Relaxed structures: P63/mmc CaIn2P2(0001) on R-3m UO2F2(0001)

1 cell of CaIn2P2(0001) on 1 of UO2F2(0001), with [2-1-10] along [1-210]; the film is strained by +4.1% and +4.1% in the plane and −2.4% along its normal. The learned potential PET-MAD placed the film on the substrate, for up to three pairs of terminations. DFT then relaxed up to 6 Å on each side of the interface, with the rest of the substrate held and the rest of the film rigid, and the same atoms of each slab alone.

The interface (3 Ca, 8 F, 6 In, 8 O, 6 P and 4 U atoms), relaxed in r2SCAN+rVV10:
35
Lattice="4.2003 0 0 -2.1001 3.6375 0 0 0 57.6" pbc="T T F"
O -2.091 3.624 7.13
F 2.101 1.199 8.914
F 0.001 2.412 8.873
U 2.104 3.629 8.884
O -2.094 3.633 10.64
O 0 2.425 12.122
F 0 0 13.918
F 2.1 1.212 13.857
U 0 2.425 13.887
O 0 2.425 15.652
O 2.1 1.212 17.063
F 0 0 18.797
U 2.1 1.212 18.828
F 0 2.425 18.858
O 2.1 1.216 20.581
O 0.001 0.018 22.107
U 0.004 0.024 23.86
F 0.005 2.449 23.929
F 2.102 1.238 23.953
O 0.006 0.029 25.778
In -0.036 0.083 27.841
P -0.018 2.497 28.757
Ca 2.084 1.286 30.625
P -0.011 0.071 32.299
In -0.011 2.496 33.417
In -0.01 2.495 36.2
P -0.011 0.07 37.317
Ca 2.091 1.282 39.058
P -0.011 2.494 40.8
In -0.011 0.07 41.917
In -0.011 0.07 44.7
P -0.011 2.495 45.818
Ca 2.092 1.287 47.569
P -0.01 0.075 49.249
In -0.011 2.494 50.456

The strained slab of P63/mmc CaIn2P2(0001) alone (3 Ca, 6 In and 6 P atoms), relaxed in r2SCAN+rVV10:
15
Lattice="4.2003 0 0 -2.1001 3.6375 0 0 0 35.84" pbc="T T F"
In -0.015 0.083 6.525
P -0.014 2.508 7.679
Ca 2.085 1.296 9.419
P -0.014 0.084 11.159
In -0.014 2.508 12.278
In -0.014 2.508 15.06
P -0.014 0.082 16.177
Ca 2.087 1.295 17.919
P -0.014 2.507 19.66
In -0.014 0.082 20.778
In -0.014 0.083 23.561
P -0.014 2.508 24.678
Ca 2.089 1.299 26.43
P -0.013 0.087 28.11
In -0.014 2.507 29.317
